Relaxed surfaces of KVN2 (C2/c)

Miller indices refer to the conventional cell with roughly a = 5.8 Å, b = 11.8 Å, c = 7.8 Å, beta = 96.0°. A slab's termination, or an adsorbate's site, needn't be the most stable one. Unless it was free, the lattice is the bulk crystal's, which may come from another functional.

A (010) slab (8 K, 16 N and 8 V atoms), relaxed in r2SCAN+rVV10:
32
Lattice="5.7801 0 0 0.9333 8.0394 0 0 0 24.9878" pbc="T T F"
K 1.329 0.394 7.871
K 4.917 3.625 7.871
N 0.7 6.03 8.247
N 4.111 0.602 8.513
N 2.135 3.418 8.513
N 3.59 6.03 8.928
V 2.037 5.143 9.031
V 5.144 6.916 9.031
V 4.443 1.159 10.187
V 1.804 2.861 10.187
N 0.233 2.01 10.296
N 1.704 4.576 10.709
N 5.476 7.483 10.709
N 3.123 2.01 11.067
K 4.715 4.532 11.49
K 2.465 7.527 11.49
K 4.248 0.513 13.498
K 1.998 3.507 13.498
N 3.59 6.03 13.921
N 1.237 0.556 14.279
N 5.009 3.464 14.279
N 0.7 6.03 14.691
V 4.91 5.178 14.801
V 2.27 6.881 14.801
V 1.57 1.123 15.957
V 4.677 2.896 15.957
N 3.123 2.01 16.06
N 4.578 4.621 16.475
N 2.602 7.438 16.475
N 0.233 2.01 16.741
K 1.796 4.414 17.117
K 5.384 7.645 17.117

A (131) slab (16 K, 32 N and 16 V atoms), relaxed in r2SCAN+rVV10:
64
Lattice="10.062 0 0 4.9442 9.1383 0 0 0 26.6167" pbc="T T F"
N 10.58 7.969 7.769
V 2.422 3.809 8.086
N 12.078 5.441 8.341
N 4.052 3.413 8.531
K 1.076 0.025 8.83
K 6.583 1.468 8.752
N 7.852 7.072 8.809
V 11.647 7.202 8.879
V 9.19 8.03 9.01
K 5.118 5.919 9.225
N 1.756 2.753 9.32
K 9.294 4.701 9.31
N 13.139 8.187 9.323
N 3.805 0.608 9.624
V 3.478 2.28 9.865
N 10.405 7.169 10.137
N 6.683 3.727 10.626
V 13.518 8.67 10.991
N 8.199 1.26 11.309
N 5.168 8.258 11.394
N 3.857 2.815 11.531
K 12.079 5.095 11.569
K 7.796 6.548 11.698
V 7.774 2.919 11.813
V 5.353 3.786 11.844
K 5.391 0.189 12.101
K 1.086 1.71 12.201
N 9.209 3.94 12.2
N 4.992 5.452 12.357
N 13.004 7.601 12.367
V 4.635 7.178 12.726
N 6.432 2.941 13.007
N 7.852 8.65 13.61
V 9.648 4.413 13.891
N 11.341 3.99 14.25
N 9.291 6.139 14.259
K 8.253 0.743 14.416
N 5.074 7.651 14.417
K 3.948 2.264 14.516
V 8.93 7.805 14.773
V 6.51 8.672 14.804
K 6.487 5.043 14.918
K 12.266 6.496 15.047
N 10.427 8.776 15.086
N 9.116 3.333 15.223
N 1.14 1.193 15.308
V 10.827 2.921 15.625
N 7.601 7.864 15.991
N 3.878 4.422 16.48
V 5.862 0.172 16.752
N 5.535 1.844 16.993
N 11.207 3.404 17.294
K 4.989 6.89 17.307
N 12.528 8.838 17.297
K 9.166 5.672 17.392
V 5.094 3.561 17.607
V 2.636 4.389 17.738
K 8.264 2.428 17.787
N 6.431 4.519 17.808
K 2.757 0.985 17.865
N 10.232 8.178 18.086
N 12.268 6.15 18.276
V 11.861 7.782 18.53
N 3.703 3.622 18.848

A (011) slab (16 K, 32 N and 16 V atoms), relaxed in r2SCAN+rVV10:
64
Lattice="5.7801 0 0 0.9333 13.9917 0 0 0 28.3566" pbc="T T F"
N 3.539 6.004 8.069
V 4.1 10.765 8.201
K 0.873 6.642 8.299
N 5.405 9.61 8.594
N 4.396 12.316 8.622
V 3.845 4.596 8.793
N 2.546 10.229 8.894
K 1.369 12.86 9.22
K 3.231 1.011 9.526
N 2.404 3.84 9.545
N 0.236 1.784 9.738
V 1.026 9.755 9.691
N 5.31 4.766 9.857
V 0.737 3.478 10.133
K 3.94 7.746 10.215
N 1.199 8.283 10.732
N 0.742 10.72 11.186
V 0.35 1.318 11.475
K 3.77 11.187 11.588
N 1.659 0.109 11.743
N 0.76 3.015 11.873
N 4.551 0.797 12.137
V 0.873 9.247 12.207
K 3.549 3.661 12.278
K 0.419 5.881 12.668
V 3.01 0.33 12.919
N 5.091 8.815 12.965
N 3.174 6.539 13.069
N 2.203 9.438 13.409
K 1.081 12.32 13.547
V 3.523 8.229 13.587
N 4.122 12.88 13.975
N 2.681 1.313 14.382
K 5.722 1.873 14.81
V 3.28 5.964 14.77
N 4.6 4.755 14.948
N 3.629 7.654 15.288
N 1.713 5.378 15.392
V 3.793 13.862 15.438
K 0.604 8.311 15.688
K 3.254 10.531 16.078
V 5.93 4.946 16.15
N 2.253 13.395 16.219
N 6.044 11.177 16.484
N 4.211 0.092 16.613
K 3.034 3.005 16.768
V 6.454 12.874 16.881
N 0.281 3.472 17.171
N 5.605 5.91 17.624
K 2.863 6.447 18.142
V 6.067 10.715 18.224
N 1.494 9.427 18.5
N 6.568 12.408 18.619
V 5.777 4.438 18.665
N 4.399 10.352 18.812
K 3.572 13.182 18.83
K 5.435 1.332 19.136
N 4.258 3.964 19.463
V 2.958 9.596 19.563
N 2.407 1.876 19.734
N 1.398 4.582 19.762
K 5.931 7.551 20.058
V 2.704 3.427 20.155
N 3.264 8.189 20.288

A (021) slab (12 K, 24 N and 12 V atoms), relaxed in r2SCAN+rVV10:
48
Lattice="5.7801 0 0 -1.9567 9.8699 0 0 0 28.4604" pbc="T T F"
K 4.082 4.154 7.886
N -1.239 9.208 8.02
N 1.102 4.864 8.303
V -0.976 7.657 8.383
K 1.866 9.671 8.52
N 3.311 6.793 8.866
V 1.634 6.244 9.304
N 0.429 7.547 9.535
N 2.595 2.548 9.62
V 1.247 3.737 9.724
N -0.314 3.022 10.2
K 1.076 0.279 10.667
N 1.66 5.157 10.738
V 3.925 2.348 10.812
N 4.084 0.638 11.338
K 4.462 5.658 11.345
K 1.344 7.633 12.423
N 3.612 2.81 12.518
V 3.757 1.097 13.046
N 4.108 8.128 13.004
K 0.874 3.175 13.109
N 2.205 0.437 13.627
V -1.325 9.565 14.026
N 5.094 0.904 14.235
N -0.247 5.834 14.226
V 4.215 7.043 14.434
N 2.642 6.301 14.833
K 3.972 3.563 15.352
V 1.089 5.642 15.414
N -1.218 8.48 15.456
N 1.235 3.929 15.943
K 1.546 8.975 16.037
K 0.384 1.08 17.115
N 0.762 6.1 17.123
V 0.922 4.391 17.648
N 3.187 1.581 17.723
K 3.77 6.459 17.793
N -0.62 3.716 18.261
V 3.6 3.001 18.737
N 2.252 4.19 18.841
N 2.461 9.061 18.925
V 3.213 0.494 19.156
N -0.421 9.815 19.595
K 1.024 6.937 19.94
V 3.866 8.951 20.078
N 3.745 1.875 20.158
N 4.129 7.401 20.44
K 0.765 2.584 20.574

A (13-4) slab (24 K, 48 N and 24 V atoms), relaxed in r2SCAN+rVV10 with the first 40 atoms held:
96
Lattice="10.3901 0 0 2.2662 14.6329 0 0 0 26.0156" pbc="T T F"
N 2.476 12.648 11.044
N 8.684 8.131 11.142
V 12.24 14.334 11.126
N 4.742 2.973 11.236
N 0.79 1.024 11.28
V 5.948 4.297 11.389
N 9.504 10.499 11.374
N 5.322 5.983 11.472
K 5.747 9.045 11.655
K 2.033 3.68 11.788
V 4.06 12.172 11.757
N 2.479 6.768 11.989
N 10.886 14.523 12.277
K 9.066 2.979 12.477
V 9.305 9.12 12.509
K 7.618 12.247 12.611
N 5.777 0.676 12.794
V 5.15 2.362 12.876
N 3.861 10.793 12.892
N 6.357 3.686 13.03
N 10.309 5.634 12.986
V 1.125 6.958 13.139
N 4.681 13.161 13.124
N 10.889 8.644 13.222
K 11.314 11.706 13.405
V 7.361 0.201 13.507
K 7.6 6.342 13.538
N 8.046 9.43 13.739
N 3.796 2.552 14.027
K 4.242 5.64 14.227
V 4.482 11.781 14.259
K 0.528 0.276 14.361
N 0.954 3.338 14.544
V 10.717 5.024 14.626
N 9.428 13.454 14.642
N 5.486 8.296 14.736
N 1.533 6.347 14.78
N 7.982 1.189 14.874
V 6.692 9.62 14.889
N 6.065 11.306 14.972
K 8.764 12.939 7.581
N 5.963 12.671 7.763
N 5.015 0.639 8.143
N 8.806 5.13 8.209
V 5.848 14.481 8.156
K 3.098 12.779 8.405
K 3.666 3.221 8.523
V 2.85 7.64 8.57
N 2.121 0.854 8.718
N 11.616 8.416 8.676
V 8.697 3.765 9.025
N 10.524 8.911 8.988
N 7.707 10.4 9.101
V 6.318 11.595 9.098
K 6.968 6.8 9.189
N 2.916 5.996 9.261
N 9.623 0.263 9.46
N 10.377 3.169 9.484
V 0.588 1.466 9.563
N 3.89 8.183 9.874
K 10.569 6.209 10.007
V 9.05 9.538 9.955
K 6.824 1.022 10.167
N 7.356 3.976 10.283
N 5.33 11.813 10.551
V 3.748 6.606 10.756
K 1.948 9.714 11.022
K 3.391 0.323 11.275
K 2.884 8.997 14.741
K 6.593 14.24 14.994
V 2.527 2.714 15.26
N 3.212 12.14 15.464
N 9.31 5.344 15.733
K 9.841 8.299 15.849
K 6.097 3.111 16.008
N 2.386 1.137 16.141
V 9.882 14.415 16.06
N 6.289 6.151 16.531
V 5.688 7.854 16.453
N 7.042 9.057 16.555
K 9.698 2.52 16.827
N 3.359 3.324 16.755
V 2.223 12.358 16.917
N 11.225 13.553 16.914
N 6.141 0.409 17.027
V 7.969 5.555 16.99
N 5.049 0.904 17.34
N 4.154 8.467 17.297
V 3.426 1.68 17.445
K 2.609 6.1 17.492
K 5.443 11.174 17.61
N 7.86 4.19 17.807
N 11.651 8.681 17.873
V 2.694 9.473 17.859
N 2.579 11.282 18.253
K 10.168 11.014 18.435
